Relaxed structures: Ag3Sn with Al on 3 of 6 Sn sites

The cell and atoms relaxed within their starting symmetry. The learned potential PET-MAD chose the sites of any additives.

The crystal (Ag18Al3Sn3), relaxed in r2SCAN:
24
Lattice="6.9362 0.0159 -0.0206 3.203 6.8355 -0.0084 0.5385 1.5569 8.9917" pbc="T T T"
Ag 4.459 4.995 0.259
Ag 2.156 3.114 0.509
Al 6.279 2.862 0.953
Ag 4.118 0.977 1.203
Ag 1.239 0.664 1.675
Al 9.202 5.663 1.96
Ag 6.379 5.329 2.424
Ag 4.092 3.532 2.649
Ag 8.194 3.272 3.165
Ag 5.992 1.37 3.367
Sn 3.093 1.088 3.948
Ag 4.046 6.032 4.127
Ag 8.217 5.773 4.669
Sn 5.974 3.912 5.007
Ag 3.074 3.58 5.555
Ag 0.884 1.755 5.767
Ag 4.955 1.508 6.324
Ag 5.985 6.503 6.535
Sn 3.088 6.157 6.971
Ag 7.809 4.286 7.311
Ag 4.975 3.994 7.82
Al 2.79 2.126 8.048
Ag 6.902 1.889 8.549
Ag 7.825 6.85 8.771
